Relaxed structures: Pm-3m KHgF3(110) on I-42d CuInS2(110)

3 cells of KHgF3(110) on 2 of CuInS2(110), with [1-11] along [1-10]; the film is strained by +0.5% and −0.5% in the plane and +0.2% along its normal. The learned potential PET-MAD placed the film on the substrate, for up to three pairs of terminations. DFT then relaxed up to 6 Å on each side of the interface, with the rest of the substrate held and the rest of the film rigid, and the same atoms of each slab alone.

The interface (24 Cu, 63 F, 21 Hg, 24 In, 21 K and 48 S atoms), relaxed in r2SCAN+rVV10:
201
Lattice="4.4591 6.3681 0 -9.0945 6.3681 0 0 0 57.6" pbc="T T F"
S 1.046 3.769 6.924
S -1.272 10.137 6.924
S -1.075 0.843 7.048
S -3.393 7.211 7.048
Cu -0.854 2.984 7.725
In -5.427 5.997 7.657
In 1.35 5.997 7.657
Cu -3.172 9.352 7.725
Cu -4.719 3.312 8.906
Cu 2.058 3.312 8.906
S -2.435 3.916 8.993
S -4.753 10.284 8.993
In -9.027 6.399 9.074
In -2.251 6.399 9.074
S -6.765 7.344 9.213
S 0.012 7.344 9.213
S -5.639 4.064 10.899
S 1.138 4.064 10.899
In -1.183 3.179 11.008
Cu -5.688 6.367 11.008
Cu 1.089 6.367 11.008
In -3.501 9.547 11.008
S -3.504 7.072 11.133
S 3.273 7.072 11.133
S -6.908 7.072 12.845
S -0.131 7.072 12.845
Cu 0 0 12.958
In -4.547 3.184 12.958
In 2.229 3.184 12.958
Cu -2.318 6.368 12.958
S -2.231 4.072 13.071
S -4.549 10.441 13.071
S -1.072 0.888 14.789
S -3.39 7.256 14.789
Cu -1.159 3.184 14.901
In -5.706 6.368 14.901
In 1.071 6.368 14.901
Cu -3.477 9.552 14.901
S 1.028 3.888 15.014
S -1.29 10.256 15.014
S -2.36 3.888 16.732
S -4.678 10.256 16.732
In 0 0 16.845
Cu -4.547 3.184 16.845
Cu 2.23 3.184 16.845
In -2.318 6.368 16.845
S -6.778 7.256 16.958
S -0.001 7.257 16.958
S -5.619 4.072 18.676
S 1.157 4.073 18.676
In -1.159 3.184 18.788
Cu -5.706 6.368 18.788
Cu 1.071 6.368 18.788
In -3.477 9.552 18.788
S -3.519 7.072 18.901
S 3.257 7.072 18.901
S -6.908 7.072 20.619
S -0.131 7.072 20.619
Cu 0 0 20.732
In -4.547 3.184 20.732
In 2.23 3.184 20.732
Cu -2.318 6.368 20.732
S -2.231 4.072 20.845
S -4.549 10.441 20.845
S -1.072 0.888 22.563
S -3.39 7.256 22.563
Cu -1.159 3.184 22.675
In -5.706 6.368 22.675
In 1.071 6.368 22.675
Cu -3.477 9.552 22.675
S 1.028 3.888 22.788
S -1.29 10.256 22.788
S -2.378 3.956 24.445
Cu -4.501 3.162 24.535
Cu -6.747 9.604 24.57
In -4.621 12.638 24.609
In -2.379 6.429 24.658
S -6.789 7.299 24.724
S -0.05 7.273 24.726
S -4.542 10.175 24.655
S -5.546 4.146 26.305
S 1.092 4.142 26.308
In -1.183 3.204 26.467
Cu -5.693 6.422 26.538
S 3.077 7.127 26.5
Cu 0.898 6.412 26.629
S -3.477 7.058 26.814
In -3.277 9.547 26.939
Cu -1.926 6.154 28.212
Cu 4.249 6.46 28.231
S -7.128 7.076 28.224
In -6.848 9.518 28.218
In -4.519 3.317 28.368
S -2.115 3.962 28.63
S 0.045 7.109 28.616
S -4.729 10.61 28.577
F -2.074 9.224 28.941
F -4.849 4.782 29.818
F 1.396 3.789 29.986
F 3.613 6.839 30.21
F -4.748 7.551 30.32
Hg -6.993 6.427 30.498
Hg 1.27 6.365 30.538
Hg -3.09 6.323 30.756
K -0.695 2.843 31.204
K -1.091 9.423 31.504
K -5.297 9.84 31.461
F -1.284 5.649 31.681
F 1.303 8.402 32.054
F -2.884 11.5 32.161
F -7.292 8.187 32.321
F 1.933 5.383 32.375
F -3.168 8.206 32.482
F -4.139 5.161 32.564
Hg -3.117 3.524 33.757
Hg 1.409 3.496 33.782
F -0.836 3.133 33.914
Hg -3.105 9.881 33.901
K -5.381 6.907 34.074
K -0.974 6.736 34.185
K 3.499 6.675 34.212
F -0.889 9.393 34.209
F -5.413 9.955 34.157
F -3.12 5.036 35.424
F 1.398 5.035 35.424
F -7.667 8.22 35.424
F -3.149 8.22 35.424
F 1.369 8.22 35.424
F -3.179 11.404 35.424
K -0.846 3.443 37.021
Hg -7.652 6.628 37.021
F -5.393 6.628 37.021
Hg -3.134 6.628 37.021
F -0.876 6.628 37.021
Hg 1.383 6.628 37.021
F 3.642 6.628 37.021
K -5.423 9.812 37.021
K -0.905 9.812 37.021
F -3.12 5.036 38.618
F 1.398 5.035 38.618
F -7.667 8.22 38.618
F -3.149 8.22 38.618
F 1.369 8.22 38.618
F -3.179 11.404 38.618
Hg -3.105 3.443 40.215
F -0.846 3.443 40.215
Hg 1.413 3.444 40.215
K -5.393 6.628 40.215
K -0.876 6.628 40.215
K 3.642 6.628 40.215
F -5.423 9.812 40.215
Hg -3.164 9.812 40.215
F -0.905 9.812 40.215
F -3.12 5.036 41.812
F 1.398 5.035 41.812
F -7.667 8.22 41.812
F -3.149 8.22 41.812
F 1.369 8.22 41.812
F -3.179 11.404 41.812
K -0.846 3.443 43.409
Hg -7.652 6.628 43.409
F -5.393 6.628 43.409
Hg -3.134 6.628 43.409
F -0.876 6.628 43.409
Hg 1.383 6.628 43.409
F 3.642 6.628 43.409
K -5.423 9.812 43.409
K -0.905 9.812 43.409
F -3.12 5.036 45.006
F 1.398 5.035 45.006
F -7.667 8.22 45.006
F -3.149 8.22 45.006
F 1.369 8.22 45.006
F -3.179 11.404 45.006
K -5.407 6.537 46.254
K -0.889 6.537 46.254
K 3.629 6.537 46.254
F -0.854 3.309 46.43
F -5.431 9.677 46.43
F -0.913 9.677 46.43
Hg -3.115 3.425 46.662
Hg 1.402 3.425 46.662
Hg -3.174 9.793 46.662
F -7.665 5.421 47.711
F -3.147 5.421 47.711
F 1.371 5.421 47.711
F -0.811 0.674 48.82
F -5.388 7.042 48.82
F -0.87 7.042 48.82
F -3.081 2.722 48.917
F 1.437 2.722 48.917
F -3.14 9.09 48.917
K -5.359 4.339 49.37
K -0.841 4.339 49.37
K -5.418 10.707 49.37
Hg -7.646 7.067 49.529
Hg -3.128 7.067 49.529
Hg 1.39 7.067 49.529
F -3.11 5.31 50.619
F 1.408 5.31 50.619
F -3.169 11.678 50.619

The strained slab of Pm-3m KHgF3(110) alone (63 F, 21 Hg and 21 K atoms), relaxed in r2SCAN+rVV10:
105
Lattice="4.4591 6.3681 0 -9.0945 6.3681 0 0 0 34.56" pbc="T T F"
F -3.322 4.624 6.926
F 1.37 4.794 6.977
F -3.229 10.956 7.223
F -5.417 7.231 7.556
Hg -3.316 6.614 7.765
F -1.126 7.007 7.856
K -1.016 3.969 8.027
Hg 1.408 6.578 7.954
K -5.53 9.85 7.967
K -0.941 9.754 8.001
Hg -7.652 6.481 8.088
F -2.959 2.131 8.694
F 1.287 2.117 8.792
F 3.658 6.051 8.796
F -3.452 8.384 9.274
F 0.598 5.225 9.738
F -2.94 5.294 9.723
F -6.51 5.266 9.769
Hg -3.157 3.39 10.824
Hg 1.317 3.415 10.818
F -0.859 9.206 10.791
Hg -3.122 9.936 10.803
F -0.929 2.939 10.967
F -5.501 9.747 10.967
K -1.114 6.63 11.135
K -5.047 6.89 11.081
K 3.482 6.597 11.302
F -3.16 5.031 12.461
F 1.358 5.031 12.461
F -7.707 8.215 12.461
F -3.189 8.215 12.461
F 1.329 8.215 12.461
F -3.218 11.399 12.461
K -0.886 3.439 14.058
Hg -7.692 6.623 14.058
F -5.433 6.623 14.058
Hg -3.174 6.623 14.058
F -0.915 6.623 14.058
Hg 1.344 6.623 14.058
F 3.603 6.623 14.058
K -5.463 9.807 14.058
K -0.945 9.807 14.058
F -3.16 5.031 15.655
F 1.358 5.031 15.655
F -7.707 8.215 15.655
F -3.189 8.215 15.655
F 1.329 8.215 15.655
F -3.218 11.399 15.655
Hg -3.145 3.439 17.252
F -0.886 3.439 17.252
Hg 1.373 3.439 17.252
K -5.433 6.623 17.252
K -0.915 6.623 17.252
K 3.603 6.623 17.252
F -5.463 9.807 17.252
Hg -3.204 9.807 17.252
F -0.945 9.807 17.252
F -3.16 5.031 18.849
F 1.358 5.031 18.849
F -7.707 8.215 18.849
F -3.189 8.215 18.849
F 1.329 8.215 18.849
F -3.218 11.399 18.849
K -0.886 3.439 20.447
Hg -7.692 6.623 20.447
F -5.433 6.623 20.447
Hg -3.174 6.623 20.447
F -0.915 6.623 20.447
Hg 1.344 6.623 20.447
F 3.603 6.623 20.447
K -5.463 9.807 20.447
K -0.945 9.807 20.447
F -3.16 5.031 22.044
F 1.358 5.031 22.044
F -7.707 8.215 22.044
F -3.189 8.215 22.044
F 1.329 8.215 22.044
F -3.218 11.399 22.044
K -5.447 6.532 23.291
K -0.929 6.532 23.291
K 3.589 6.532 23.291
F -0.894 3.304 23.467
F -5.471 9.672 23.467
F -0.953 9.672 23.467
Hg -3.155 3.421 23.699
Hg 1.363 3.421 23.699
Hg -3.214 9.789 23.699
F -7.705 5.417 24.748
F -3.187 5.417 24.748
F 1.331 5.417 24.748
F -0.851 0.669 25.857
F -5.428 7.037 25.857
F -0.91 7.037 25.857
F -3.121 2.717 25.954
F 1.397 2.717 25.954
F -3.18 9.085 25.954
K -5.399 4.334 26.407
K -0.881 4.334 26.407
K -5.458 10.702 26.407
Hg -7.686 7.062 26.566
Hg -3.168 7.062 26.566
Hg 1.35 7.062 26.566
F -3.15 5.305 27.657
F 1.368 5.305 27.657
F -3.209 11.673 27.657
